Relaxed structures from a DFT study of an adlayer of PF3 on Pt(111)

They can include metastable forms and reference structures, such as a clean host or a free molecule. Learned potentials proposed many of the starting structures, and made any amorphous part.

A slab (F15P5Pt76), relaxed in rev-vdW-DF2 with the first 38 atoms held:
96
Lattice="12.1874 0 0 -6.0937 10.5546 0 0 0 25" pbc="T T F"
Pt 0 0 6
Pt 4.811 0.555 6
Pt 9.622 1.111 6
Pt 2.245 1.667 6
Pt 7.056 2.222 6
Pt -0.321 2.777 6
Pt 4.49 3.333 6
Pt 9.301 3.889 6
Pt 1.924 4.444 6
Pt 6.735 5 6
Pt -0.641 5.555 6
Pt 4.169 6.111 6
Pt -3.207 6.666 6
Pt 1.604 7.222 6
Pt 6.414 7.777 6
Pt -0.962 8.333 6
Pt 3.849 8.888 6
Pt -3.528 9.444 6
Pt 1.283 9.999 6
Pt 3.207 0.37 8.283
Pt 8.018 0.926 8.283
Pt 0.641 1.481 8.283
Pt 5.452 2.037 8.283
Pt 10.263 2.592 8.283
Pt 2.886 3.148 8.283
Pt 7.697 3.703 8.283
Pt 0.321 4.259 8.283
Pt 5.132 4.814 8.283
Pt -2.245 5.37 8.283
Pt 2.566 5.925 8.283
Pt 7.377 6.481 8.283
Pt 0 7.036 8.283
Pt 4.811 7.592 8.283
Pt -2.566 8.147 8.283
Pt 2.245 8.703 8.283
Pt -5.132 9.258 8.283
Pt -0.321 9.814 8.283
Pt 4.49 10.369 8.283
Pt 1.626 0.15 10.546
Pt 11.245 1.31 10.541
Pt 3.856 1.848 10.51
Pt 8.658 2.421 10.543
Pt 1.282 2.957 10.538
Pt 6.097 3.516 10.544
Pt 0.949 5.731 10.54
Pt -4.155 7.947 10.535
Pt 5.452 9.066 10.515
Pt -1.911 9.615 10.545
Pt 6.448 0.743 10.597
Pt -1.299 4.068 10.572
Pt 3.507 4.644 10.598
Pt 8.342 5.204 10.566
Pt 5.755 6.259 10.59
Pt -1.583 6.834 10.57
Pt 3.217 7.381 10.564
Pt 0.633 8.543 10.586
Pt 2.868 10.178 10.559
Pt 4.803 0.585 12.801
Pt 9.677 1.11 12.789
Pt 2.255 1.622 12.807
Pt 4.453 3.294 12.804
Pt 1.583 7.219 12.778
Pt 6.419 7.782 12.785
Pt 3.882 8.903 12.799
Pt -6.074 10.543 12.819
Pt 7.052 2.238 12.914
Pt -0.318 2.742 12.936
Pt 9.295 3.884 12.906
Pt 1.907 4.403 12.914
Pt 6.759 5.004 12.919
Pt -0.638 5.521 12.919
Pt -3.196 6.679 12.915
Pt -0.978 8.316 12.926
Pt -3.531 9.45 12.918
Pt 4.166 6.09 13.026
Pt 1.286 10.005 13.027
P 7.714 3.692 14.754
P 0.342 4.214 14.765
P -2.613 8.176 14.763
P 4.221 6.16 15.185
P 1.31 9.968 15.189
F 8.521 2.588 15.588
F 1.17 3.138 15.608
F 6.361 3.52 15.6
F -0.987 4.065 15.63
F 8.242 4.919 15.624
F 0.888 5.476 15.592
F -1.812 7.105 15.631
F -3.97 8.034 15.592
F -2.076 9.434 15.6
F 5.576 6.492 15.88
F 3.314 7.207 15.906
F 0.866 8.658 15.906
F 2.675 10.205 15.905
F 6.516 0.44 15.95
F 3.821 4.88 15.973

A slab (F18P6Pt76), relaxed in rev-vdW-DF2 with the first 38 atoms held:
100
Lattice="12.1874 0 0 -6.0937 10.5546 0 0 0 25" pbc="T T F"
Pt 0 0 6
Pt 4.811 0.555 6
Pt 9.622 1.111 6
Pt 2.245 1.667 6
Pt 7.056 2.222 6
Pt -0.321 2.777 6
Pt 4.49 3.333 6
Pt 9.301 3.889 6
Pt 1.924 4.444 6
Pt 6.735 5 6
Pt -0.641 5.555 6
Pt 4.169 6.111 6
Pt -3.207 6.666 6
Pt 1.604 7.222 6
Pt 6.414 7.777 6
Pt -0.962 8.333 6
Pt 3.849 8.888 6
Pt -3.528 9.444 6
Pt 1.283 9.999 6
Pt 3.207 0.37 8.283
Pt 8.018 0.926 8.283
Pt 0.641 1.481 8.283
Pt 5.452 2.037 8.283
Pt 10.263 2.592 8.283
Pt 2.886 3.148 8.283
Pt 7.697 3.703 8.283
Pt 0.321 4.259 8.283
Pt 5.132 4.814 8.283
Pt -2.245 5.37 8.283
Pt 2.566 5.925 8.283
Pt 7.377 6.481 8.283
Pt 0 7.036 8.283
Pt 4.811 7.592 8.283
Pt -2.566 8.147 8.283
Pt 2.245 8.703 8.283
Pt -5.132 9.258 8.283
Pt -0.321 9.814 8.283
Pt 4.49 10.369 8.283
Pt 6.418 0.739 10.532
Pt 3.846 1.846 10.533
Pt 8.656 2.405 10.541
Pt 1.285 2.953 10.54
Pt -1.282 4.067 10.503
Pt 3.534 4.607 10.539
Pt 5.789 6.27 10.549
Pt -1.598 6.848 10.541
Pt 3.184 7.398 10.548
Pt -4.158 7.969 10.539
Pt 5.464 9.091 10.548
Pt -1.922 9.619 10.532
Pt 2.87 10.182 10.537
Pt 1.592 0.185 10.624
Pt 11.22 1.265 10.594
Pt 6.109 3.522 10.623
Pt 8.322 5.199 10.592
Pt 0.988 5.742 10.592
Pt 0.647 8.497 10.624
Pt 4.818 0.548 12.777
Pt -0.353 2.791 12.803
Pt 9.338 3.906 12.799
Pt -0.635 5.507 12.801
Pt 4.179 6.12 12.771
Pt 6.403 7.768 12.774
Pt 3.865 8.87 12.771
Pt 9.607 1.112 12.901
Pt 2.261 1.663 12.918
Pt 7.054 2.204 12.921
Pt 4.484 3.312 12.91
Pt 1.932 4.418 12.905
Pt -3.186 6.671 12.908
Pt -0.966 8.336 12.917
Pt -3.504 9.434 12.91
Pt 1.282 10.009 12.914
Pt 0.02 0.013 13.051
Pt 6.748 4.973 13.052
Pt 1.585 7.218 13.051
P 8 0.946 14.746
P 2.892 3.113 14.745
P -2.531 8.165 14.747
P 6.761 5.017 15.217
P 1.621 7.188 15.215
P 6.07 10.552 15.215
F 6.672 0.781 15.616
F 3.696 2.041 15.613
F 8.567 2.179 15.603
F 1.54 2.984 15.601
F 3.425 4.375 15.593
F -1.744 7.058 15.601
F -3.891 7.992 15.593
F -2.007 9.397 15.616
F 2.733 10.405 15.59
F 11.389 1.136 15.941
F 8.135 5.121 15.943
F 1.023 5.949 15.945
F 5.99 6.175 15.921
F 3.01 7.277 15.919
F 5.454 9.306 15.922
F 1.327 0.09 15.982
F 6.165 3.803 15.987
F 0.869 8.314 15.982

A slab (F18P6Pt76), relaxed in rev-vdW-DF2 with the first 38 atoms held:
100
Lattice="12.1874 0 0 -6.0937 10.5546 0 0 0 25" pbc="T T F"
Pt 0 0 6
Pt 4.811 0.555 6
Pt 9.622 1.111 6
Pt 2.245 1.667 6
Pt 7.056 2.222 6
Pt -0.321 2.777 6
Pt 4.49 3.333 6
Pt 9.301 3.889 6
Pt 1.924 4.444 6
Pt 6.735 5 6
Pt -0.641 5.555 6
Pt 4.169 6.111 6
Pt -3.207 6.666 6
Pt 1.604 7.222 6
Pt 6.414 7.777 6
Pt -0.962 8.333 6
Pt 3.849 8.888 6
Pt -3.528 9.444 6
Pt 1.283 9.999 6
Pt 3.207 0.37 8.283
Pt 8.018 0.926 8.283
Pt 0.641 1.481 8.283
Pt 5.452 2.037 8.283
Pt 10.263 2.592 8.283
Pt 2.886 3.148 8.283
Pt 7.697 3.703 8.283
Pt 0.321 4.259 8.283
Pt 5.132 4.814 8.283
Pt -2.245 5.37 8.283
Pt 2.566 5.925 8.283
Pt 7.377 6.481 8.283
Pt 0 7.036 8.283
Pt 4.811 7.592 8.283
Pt -2.566 8.147 8.283
Pt 2.245 8.703 8.283
Pt -5.132 9.258 8.283
Pt -0.321 9.814 8.283
Pt 4.49 10.369 8.283
Pt 6.428 0.765 10.531
Pt 11.225 1.319 10.546
Pt 3.848 1.866 10.507
Pt 3.525 4.614 10.509
Pt 0.944 5.721 10.547
Pt -1.593 6.807 10.544
Pt 3.23 7.403 10.541
Pt 0.639 8.511 10.496
Pt 5.427 9.056 10.55
Pt -1.946 9.625 10.533
Pt 1.608 0.159 10.555
Pt 8.646 2.396 10.57
Pt 1.249 2.943 10.573
Pt 8.331 5.176 10.559
Pt 5.798 6.255 10.55
Pt -4.15 7.981 10.569
Pt 2.914 10.155 10.558
Pt 6.142 3.521 10.673
Pt -1.254 4.074 10.663
Pt 4.803 0.555 12.761
Pt 9.606 1.086 12.798
Pt 2.268 1.672 12.799
Pt 4.449 3.308 12.83
Pt 9.292 3.867 12.82
Pt 1.957 4.433 12.812
Pt 4.152 6.056 12.796
Pt -3.187 6.646 12.796
Pt 1.612 7.186 12.76
Pt 6.405 7.77 12.781
Pt -0.954 8.354 12.757
Pt 1.263 9.941 12.759
Pt 6.097 10.517 12.779
Pt 3.844 8.857 13.014
Pt -3.527 9.428 13.016
Pt 7.044 2.163 13.062
Pt -0.314 2.716 13.053
Pt 6.726 5.008 13.057
Pt -0.634 5.564 13.054
P -0.421 6.092 15.137
P 3.709 8.601 15.146
P -3.365 9.688 15.148
P 6.883 1.651 15.152
P -0.372 2.293 15.163
P 6.827 5.452 15.162
F 0.001 7.521 15.636
F 6.455 0.226 15.655
F 3.442 0.398 15.744
F 11.33 0.907 15.72
F 7.305 6.842 15.716
F 3.016 7.328 15.749
F 8.157 1.824 16.049
F 0.959 2.403 15.985
F 5.861 2.478 16.012
F 0.617 5.271 15.985
F 5.506 5.334 15.998
F 5.033 8.542 15.979
F -2.613 8.598 15.986
F 2.953 9.684 15.989
F -4.681 9.764 15.992
F -1.293 3.192 16.062
F 7.766 4.561 16.051
F -1.682 5.915 16.052

A slab (F18P6Pt76), relaxed in rev-vdW-DF2 with the first 38 atoms held:
100
Lattice="12.1874 0 0 -6.0937 10.5546 0 0 0 25" pbc="T T F"
Pt 0 0 6
Pt 4.811 0.555 6
Pt 9.622 1.111 6
Pt 2.245 1.667 6
Pt 7.056 2.222 6
Pt -0.321 2.777 6
Pt 4.49 3.333 6
Pt 9.301 3.889 6
Pt 1.924 4.444 6
Pt 6.735 5 6
Pt -0.641 5.555 6
Pt 4.169 6.111 6
Pt -3.207 6.666 6
Pt 1.604 7.222 6
Pt 6.414 7.777 6
Pt -0.962 8.333 6
Pt 3.849 8.888 6
Pt -3.528 9.444 6
Pt 1.283 9.999 6
Pt 3.207 0.37 8.283
Pt 8.018 0.926 8.283
Pt 0.641 1.481 8.283
Pt 5.452 2.037 8.283
Pt 10.263 2.592 8.283
Pt 2.886 3.148 8.283
Pt 7.697 3.703 8.283
Pt 0.321 4.259 8.283
Pt 5.132 4.814 8.283
Pt -2.245 5.37 8.283
Pt 2.566 5.925 8.283
Pt 7.377 6.481 8.283
Pt 0 7.036 8.283
Pt 4.811 7.592 8.283
Pt -2.566 8.147 8.283
Pt 2.245 8.703 8.283
Pt -5.132 9.258 8.283
Pt -0.321 9.814 8.283
Pt 4.49 10.369 8.283
Pt 3.85 1.845 10.503
Pt 8.662 2.417 10.534
Pt 1.281 2.958 10.538
Pt 6.098 3.514 10.538
Pt 0.949 5.731 10.533
Pt -4.157 7.945 10.533
Pt -1.921 9.621 10.538
Pt 1.597 0.148 10.596
Pt 6.447 0.743 10.594
Pt 11.263 1.289 10.58
Pt -1.301 4.058 10.562
Pt 3.508 4.644 10.594
Pt 8.342 5.201 10.562
Pt 5.755 6.26 10.581
Pt -1.586 6.833 10.564
Pt 3.223 7.383 10.556
Pt 0.629 8.544 10.581
Pt 5.462 9.089 10.555
Pt 2.867 10.174 10.556
Pt 4.808 0.586 12.801
Pt 9.643 1.122 12.771
Pt 2.285 1.647 12.798
Pt 4.467 3.298 12.8
Pt 1.582 7.221 12.772
Pt 6.425 7.745 12.773
Pt 3.854 8.882 12.789
Pt 7.049 2.239 12.913
Pt -0.324 2.788 12.922
Pt 9.293 3.887 12.904
Pt 1.913 4.416 12.91
Pt 6.757 4.991 12.92
Pt -0.637 5.534 12.908
Pt -3.192 6.667 12.912
Pt -0.969 8.312 12.921
Pt -3.497 9.432 12.909
Pt 4.166 6.086 13.026
Pt 1.278 10.006 13.028
Pt -6.071 10.55 13.029
P 7.717 3.68 14.754
P 0.339 4.275 14.755
P -2.586 8.148 14.756
P 12.16 0.02 15.188
P 4.211 6.114 15.186
P 1.28 9.952 15.188
F 8.527 2.573 15.585
F 1.165 3.193 15.606
F 6.367 3.505 15.606
F -0.986 4.122 15.63
F 8.247 4.904 15.629
F 0.893 5.529 15.587
F -1.789 7.078 15.63
F -3.948 7.997 15.588
F -2.063 9.405 15.608
F 11.242 1.062 15.896
F 5.573 6.389 15.893
F 3.334 7.177 15.922
F 0.835 8.637 15.898
F 5.585 9.284 15.926
F 2.64 10.179 15.924
F 1.302 0.28 15.955
F 6.486 0.42 15.955
F 3.772 4.834 15.954

A slab (F18P6Pt76), relaxed in rev-vdW-DF2 with the first 38 atoms held:
100
Lattice="12.1874 0 0 -6.0937 10.5546 0 0 0 25" pbc="T T F"
Pt 0 0 6
Pt 4.811 0.555 6
Pt 9.622 1.111 6
Pt 2.245 1.667 6
Pt 7.056 2.222 6
Pt -0.321 2.777 6
Pt 4.49 3.333 6
Pt 9.301 3.889 6
Pt 1.924 4.444 6
Pt 6.735 5 6
Pt -0.641 5.555 6
Pt 4.169 6.111 6
Pt -3.207 6.666 6
Pt 1.604 7.222 6
Pt 6.414 7.777 6
Pt -0.962 8.333 6
Pt 3.849 8.888 6
Pt -3.528 9.444 6
Pt 1.283 9.999 6
Pt 3.207 0.37 8.283
Pt 8.018 0.926 8.283
Pt 0.641 1.481 8.283
Pt 5.452 2.037 8.283
Pt 10.263 2.592 8.283
Pt 2.886 3.148 8.283
Pt 7.697 3.703 8.283
Pt 0.321 4.259 8.283
Pt 5.132 4.814 8.283
Pt -2.245 5.37 8.283
Pt 2.566 5.925 8.283
Pt 7.377 6.481 8.283
Pt 0 7.036 8.283
Pt 4.811 7.592 8.283
Pt -2.566 8.147 8.283
Pt 2.245 8.703 8.283
Pt -5.132 9.258 8.283
Pt -0.321 9.814 8.283
Pt 4.49 10.369 8.283
Pt 6.431 0.716 10.528
Pt 11.222 1.291 10.507
Pt 3.847 1.857 10.529
Pt 8.655 2.395 10.508
Pt 1.284 2.949 10.536
Pt 3.509 4.626 10.54
Pt -4.157 7.985 10.54
Pt 5.429 9.076 10.546
Pt 1.632 0.178 10.593
Pt 6.061 3.529 10.581
Pt -1.281 4.095 10.564
Pt 8.3 5.173 10.552
Pt 0.955 5.715 10.584
Pt 5.782 6.266 10.567
Pt -1.578 6.822 10.558
Pt 3.219 7.413 10.554
Pt 0.654 8.536 10.575
Pt -1.944 9.606 10.558
Pt 2.879 10.139 10.656
Pt 4.794 0.568 12.748
Pt -0.007 0.035 12.805
Pt 9.634 1.152 12.808
Pt 7.042 2.221 12.774
Pt -0.344 2.74 12.801
Pt 9.293 3.854 12.798
Pt 4.141 6.103 12.798
Pt -3.213 6.644 12.768
Pt 1.604 7.197 12.799
Pt 6.427 7.769 12.757
Pt -0.953 8.324 12.808
Pt 2.218 1.681 12.919
Pt 4.46 3.308 12.93
Pt 1.924 4.434 12.917
Pt 6.715 4.987 13.029
Pt -0.654 5.534 13.024
Pt 3.874 8.889 13.042
Pt -3.53 9.445 13.022
Pt 1.26 10.018 13.049
P 2.811 3.147 14.747
P 1.01 10.529 15.132
P 6.815 4.765 15.171
P -0.624 5.59 15.177
P 4.195 8.611 15.154
P -3.577 9.313 15.171
F 3.577 2.044 15.63
F 1.451 3.015 15.599
F 3.372 4.373 15.624
F 5.799 0.627 15.678
F 5.604 8.221 15.711
F 8.12 0.958 15.805
F 6.498 3.379 15.824
F -3.987 7.954 15.834
F 8.183 5.045 15.884
F 0.727 5.863 15.911
F -1.494 6.672 15.905
F 3.336 7.547 15.913
F -1.102 4.33 15.966
F -2.269 9.556 15.988
F -4.537 10.268 15.952
F 5.894 5.649 16.07
F 3.964 9.839 16.099
F 1.103 9.335 16.151

A slab (F21P7Pt76), relaxed in rev-vdW-DF2 with the first 38 atoms held:
104
Lattice="12.1874 0 0 -6.0937 10.5546 0 0 0 25" pbc="T T F"
Pt 0 0 6
Pt 4.811 0.555 6
Pt 9.622 1.111 6
Pt 2.245 1.667 6
Pt 7.056 2.222 6
Pt -0.321 2.777 6
Pt 4.49 3.333 6
Pt 9.301 3.889 6
Pt 1.924 4.444 6
Pt 6.735 5 6
Pt -0.641 5.555 6
Pt 4.169 6.111 6
Pt -3.207 6.666 6
Pt 1.604 7.222 6
Pt 6.414 7.777 6
Pt -0.962 8.333 6
Pt 3.849 8.888 6
Pt -3.528 9.444 6
Pt 1.283 9.999 6
Pt 3.207 0.37 8.283
Pt 8.018 0.926 8.283
Pt 0.641 1.481 8.283
Pt 5.452 2.037 8.283
Pt 10.263 2.592 8.283
Pt 2.886 3.148 8.283
Pt 7.697 3.703 8.283
Pt 0.321 4.259 8.283
Pt 5.132 4.814 8.283
Pt -2.245 5.37 8.283
Pt 2.566 5.925 8.283
Pt 7.377 6.481 8.283
Pt 0 7.036 8.283
Pt 4.811 7.592 8.283
Pt -2.566 8.147 8.283
Pt 2.245 8.703 8.283
Pt -5.132 9.258 8.283
Pt -0.321 9.814 8.283
Pt 4.49 10.369 8.283
Pt 6.424 0.739 10.523
Pt 3.843 1.85 10.522
Pt -1.28 4.068 10.526
Pt 3.525 4.606 10.529
Pt 5.789 6.263 10.533
Pt 3.174 7.403 10.533
Pt -4.153 7.966 10.525
Pt 5.47 9.098 10.532
Pt -1.922 9.614 10.523
Pt 2.869 10.187 10.527
Pt 1.603 0.183 10.64
Pt 11.258 1.281 10.608
Pt 8.664 2.41 10.55
Pt 1.276 2.964 10.555
Pt 6.103 3.514 10.644
Pt 8.316 5.162 10.607
Pt 0.966 5.762 10.623
Pt -1.593 6.837 10.553
Pt 0.64 8.507 10.651
Pt 4.816 0.552 12.744
Pt 4.156 6.129 12.74
Pt 6.41 7.755 12.744
Pt 3.876 8.888 12.744
Pt 9.627 1.093 12.82
Pt -3.216 6.669 12.825
Pt 2.267 1.655 12.909
Pt 7.046 2.207 12.924
Pt -0.316 2.8 12.898
Pt 4.474 3.319 12.926
Pt 9.327 3.868 12.886
Pt 1.948 4.433 12.871
Pt -0.663 5.54 12.893
Pt -0.966 8.349 12.927
Pt -3.498 9.426 12.934
Pt 1.289 10.027 12.946
Pt 0.025 0 13.084
Pt 6.731 4.983 13.087
Pt 1.595 7.231 13.095
P -1.292 4.096 14.743
P 7.664 1 14.81
P 2.973 2.893 14.777
P -2.34 8.43 14.808
P 6.405 5.14 15.229
P 1.877 7.451 15.236
P 6.147 10.218 15.229
F 8.649 0.031 15.612
F 3.88 1.895 15.611
F 1.654 2.642 15.642
F -1.512 2.771 15.597
F 3.357 4.197 15.619
F -0.047 4.575 15.611
F -2.341 4.946 15.587
F -3.674 8.065 15.608
F 6.367 0.693 15.655
F 8.124 2.261 15.676
F 5.257 6.086 15.708
F -1.48 7.403 15.679
F 3.266 7.977 15.723
F 5.915 8.757 15.731
F -1.962 9.709 15.653
F 1.358 0.001 16.008
F 6.021 3.852 16.014
F 0.947 8.433 16.007
F 11.219 0.379 16.151
F 7.524 5.667 16.165
F 1.762 6.227 16.181

A slab (F21P7Pt76), relaxed in rev-vdW-DF2 with the first 38 atoms held:
104
Lattice="12.1874 0 0 -6.0937 10.5546 0 0 0 25" pbc="T T F"
Pt 0 0 6
Pt 4.811 0.555 6
Pt 9.622 1.111 6
Pt 2.245 1.667 6
Pt 7.056 2.222 6
Pt -0.321 2.777 6
Pt 4.49 3.333 6
Pt 9.301 3.889 6
Pt 1.924 4.444 6
Pt 6.735 5 6
Pt -0.641 5.555 6
Pt 4.169 6.111 6
Pt -3.207 6.666 6
Pt 1.604 7.222 6
Pt 6.414 7.777 6
Pt -0.962 8.333 6
Pt 3.849 8.888 6
Pt -3.528 9.444 6
Pt 1.283 9.999 6
Pt 3.207 0.37 8.283
Pt 8.018 0.926 8.283
Pt 0.641 1.481 8.283
Pt 5.452 2.037 8.283
Pt 10.263 2.592 8.283
Pt 2.886 3.148 8.283
Pt 7.697 3.703 8.283
Pt 0.321 4.259 8.283
Pt 5.132 4.814 8.283
Pt -2.245 5.37 8.283
Pt 2.566 5.925 8.283
Pt 7.377 6.481 8.283
Pt 0 7.036 8.283
Pt 4.811 7.592 8.283
Pt -2.566 8.147 8.283
Pt 2.245 8.703 8.283
Pt -5.132 9.258 8.283
Pt -0.321 9.814 8.283
Pt 4.49 10.369 8.283
Pt 6.443 0.703 10.539
Pt 11.254 1.267 10.531
Pt 3.87 1.859 10.527
Pt 1.267 2.943 10.511
Pt 6.072 3.511 10.548
Pt 3.554 4.606 10.549
Pt 8.355 5.168 10.53
Pt 0.966 5.755 10.522
Pt 5.783 6.337 10.537
Pt -1.602 6.843 10.503
Pt -1.949 9.604 10.53
Pt 2.88 10.186 10.538
Pt 1.618 0.139 10.619
Pt 8.676 2.435 10.558
Pt -1.29 4.03 10.594
Pt 3.178 7.391 10.567
Pt 0.688 8.525 10.645
Pt 5.476 9.086 10.615
Pt -4.205 7.979 10.656
Pt 4.847 0.545 12.744
Pt 1.924 4.393 12.74
Pt 6.739 5.008 12.749
Pt 9.634 1.112 12.761
Pt 2.3 1.668 12.758
Pt 7.075 2.22 12.78
Pt -0.641 5.521 12.78
Pt 4.166 6.107 12.791
Pt -3.184 6.647 12.778
Pt -0.959 8.287 12.779
Pt 3.837 8.891 12.765
Pt -0.282 2.758 12.946
Pt -0.004 0.039 13.016
Pt 4.521 3.334 13.002
Pt 9.3 3.885 13.037
Pt 1.605 7.137 13.073
Pt 6.402 7.768 13.088
Pt -3.473 9.453 13.079
Pt 1.288 9.986 13.051
P -0.06 1.358 14.885
P 1.191 6.475 15.104
P -2.821 9.275 15.138
P 4.472 3.226 15.151
P 9.089 4.264 15.156
P 5.774 7.58 15.152
P 1.554 10.417 15.15
F 0.981 4.982 15.544
F 1.238 1.974 15.562
F -1.407 9.765 15.618
F 9.06 0.246 15.705
F -1.157 2.156 15.719
F 8.072 5.345 15.668
F 4.536 8.376 15.69
F 6.812 1.007 15.813
F 4.078 1.882 15.847
F 5.403 6.178 15.75
F -0.053 7.075 15.846
F -2.786 7.861 15.812
F 12.043 0.134 15.929
F 5.789 3.517 15.943
F 3.512 4.174 15.94
F -1.853 4.757 15.961
F 8.621 3.099 16.087
F 2.302 6.822 16.158
F 1.237 9.301 16.204
F -3.647 10.041 16.221
F 6.792 7.994 16.268

A slab (F21P7Pt76), relaxed in rev-vdW-DF2 with the first 38 atoms held:
104
Lattice="12.1874 0 0 -6.0937 10.5546 0 0 0 25" pbc="T T F"
Pt 0 0 6
Pt 4.811 0.555 6
Pt 9.622 1.111 6
Pt 2.245 1.667 6
Pt 7.056 2.222 6
Pt -0.321 2.777 6
Pt 4.49 3.333 6
Pt 9.301 3.889 6
Pt 1.924 4.444 6
Pt 6.735 5 6
Pt -0.641 5.555 6
Pt 4.169 6.111 6
Pt -3.207 6.666 6
Pt 1.604 7.222 6
Pt 6.414 7.777 6
Pt -0.962 8.333 6
Pt 3.849 8.888 6
Pt -3.528 9.444 6
Pt 1.283 9.999 6
Pt 3.207 0.37 8.283
Pt 8.018 0.926 8.283
Pt 0.641 1.481 8.283
Pt 5.452 2.037 8.283
Pt 10.263 2.592 8.283
Pt 2.886 3.148 8.283
Pt 7.697 3.703 8.283
Pt 0.321 4.259 8.283
Pt 5.132 4.814 8.283
Pt -2.245 5.37 8.283
Pt 2.566 5.925 8.283
Pt 7.377 6.481 8.283
Pt 0 7.036 8.283
Pt 4.811 7.592 8.283
Pt -2.566 8.147 8.283
Pt 2.245 8.703 8.283
Pt -5.132 9.258 8.283
Pt -0.321 9.814 8.283
Pt 4.49 10.369 8.283
Pt 6.417 0.734 10.52
Pt 3.824 1.842 10.523
Pt 8.662 2.389 10.529
Pt -1.267 4.04 10.526
Pt 3.526 4.593 10.53
Pt 5.783 6.264 10.536
Pt -1.606 6.84 10.521
Pt 3.195 7.402 10.533
Pt -4.157 7.977 10.537
Pt 5.474 9.113 10.532
Pt -1.934 9.616 10.524
Pt 2.892 10.201 10.532
Pt 1.255 2.938 10.602
Pt 6.094 3.514 10.625
Pt 8.308 5.198 10.569
Pt 0.985 5.761 10.567
Pt 0.659 8.503 10.613
Pt 1.595 0.192 10.668
Pt 11.258 1.299 10.732
Pt 9.263 3.91 12.729
Pt 6.406 7.734 12.737
Pt 3.877 8.877 12.739
Pt 4.819 0.517 12.751
Pt 1.921 4.437 12.81
Pt -0.645 5.545 12.762
Pt 4.165 6.098 12.757
Pt 9.58 1.086 12.947
Pt 7.041 2.193 12.895
Pt 4.46 3.278 12.921
Pt -3.189 6.663 12.897
Pt -0.948 8.324 12.87
Pt 1.277 9.995 12.9
Pt 2.267 1.633 12.972
Pt -3.5 9.403 12.954
Pt -0.395 2.797 13.118
Pt 6.711 4.965 13.064
Pt 1.613 7.219 13.066
Pt 6.105 10.523 13.133
P 7.906 0.941 14.744
P -2.354 8.12 14.749
P 3.177 2.65 14.838
P -0.743 3.502 15.152
P 6.578 4.984 15.226
P 1.992 7.359 15.197
P 6.157 10.005 15.237
F -2.087 4.21 15.52
F -1.518 7.004 15.547
F 6.552 0.787 15.57
F 4.084 1.644 15.637
F 8.462 2.164 15.625
F 3.562 3.979 15.64
F 6.037 8.502 15.643
F -1.812 9.349 15.609
F 2.58 10.407 15.629
F -3.651 7.916 15.663
F 3.354 7.968 15.663
F 1.884 2.45 15.775
F 0.218 4.537 15.806
F 5.522 5.926 15.884
F 6.222 3.66 15.963
F 1 8.205 16.048
F 7.828 5.385 16.06
F 2.053 6.087 16.087
F -4.776 10.405 16.069
F 5.053 10.544 16.187
F -0.75 2.448 16.301

A slab (F21P7Pt76), relaxed in rev-vdW-DF2 with the first 38 atoms held:
104
Lattice="12.1874 0 0 -6.0937 10.5546 0 0 0 25" pbc="T T F"
Pt 0 0 6
Pt 4.811 0.555 6
Pt 9.622 1.111 6
Pt 2.245 1.667 6
Pt 7.056 2.222 6
Pt -0.321 2.777 6
Pt 4.49 3.333 6
Pt 9.301 3.889 6
Pt 1.924 4.444 6
Pt 6.735 5 6
Pt -0.641 5.555 6
Pt 4.169 6.111 6
Pt -3.207 6.666 6
Pt 1.604 7.222 6
Pt 6.414 7.777 6
Pt -0.962 8.333 6
Pt 3.849 8.888 6
Pt -3.528 9.444 6
Pt 1.283 9.999 6
Pt 3.207 0.37 8.283
Pt 8.018 0.926 8.283
Pt 0.641 1.481 8.283
Pt 5.452 2.037 8.283
Pt 10.263 2.592 8.283
Pt 2.886 3.148 8.283
Pt 7.697 3.703 8.283
Pt 0.321 4.259 8.283
Pt 5.132 4.814 8.283
Pt -2.245 5.37 8.283
Pt 2.566 5.925 8.283
Pt 7.377 6.481 8.283
Pt 0 7.036 8.283
Pt 4.811 7.592 8.283
Pt -2.566 8.147 8.283
Pt 2.245 8.703 8.283
Pt -5.132 9.258 8.283
Pt -0.321 9.814 8.283
Pt 4.49 10.369 8.283
Pt 11.261 1.264 10.531
Pt 3.86 1.855 10.53
Pt 8.674 2.435 10.545
Pt 1.29 2.969 10.523
Pt 6.06 3.507 10.549
Pt 8.343 5.167 10.533
Pt 0.963 5.736 10.521
Pt 5.781 6.333 10.529
Pt -1.599 6.836 10.523
Pt 3.197 7.4 10.523
Pt -1.966 9.607 10.53
Pt 2.875 10.183 10.533
Pt 6.438 0.706 10.55
Pt -1.306 4.074 10.582
Pt 3.536 4.601 10.586
Pt 0.659 8.53 10.58
Pt 1.609 0.139 10.66
Pt -4.209 7.973 10.656
Pt 5.485 9.095 10.654
Pt 4.824 0.549 12.748
Pt 9.621 1.119 12.747
Pt 6.731 4.988 12.747
Pt 2.271 1.7 12.772
Pt 7.061 2.219 12.783
Pt -0.294 2.783 12.776
Pt 4.154 6.125 12.777
Pt -3.187 6.63 12.773
Pt -0.963 8.307 12.772
Pt 3.814 8.885 12.774
Pt 1.916 4.46 12.901
Pt -0.618 5.554 12.897
Pt 1.597 7.201 12.898
Pt 4.498 3.342 13.029
Pt 9.314 3.88 13.028
Pt 1.276 9.993 13.029
Pt -0.02 0.038 13.099
Pt 6.396 7.735 13.1
Pt -3.48 9.443 13.099
P 0.969 5.737 14.735
P -0.034 0.811 15.127
P 5.721 7.333 15.124
P -2.804 9.057 15.126
P 4.468 3.019 15.163
P 9.048 4.058 15.163
P 1.56 10.124 15.165
F 0.67 4.419 15.601
F 2.256 6.141 15.604
F -0.029 6.651 15.598
F 1.229 1.535 15.708
F 4.096 1.605 15.73
F 11.069 1.813 15.659
F 8.009 5.085 15.732
F 5.4 5.892 15.657
F -2.808 7.602 15.707
F 4.46 8.062 15.706
F -1.395 9.496 15.659
F 2.97 10.512 15.731
F 6.801 0.613 15.96
F 8.572 2.797 15.958
F 5.796 3.235 15.962
F 3.51 3.859 16.059
F -1.932 4.465 16.059
F 1.311 8.876 16.063
F 6.732 7.711 16.265
F -3.637 9.746 16.266
F 5.878 10.3 16.267
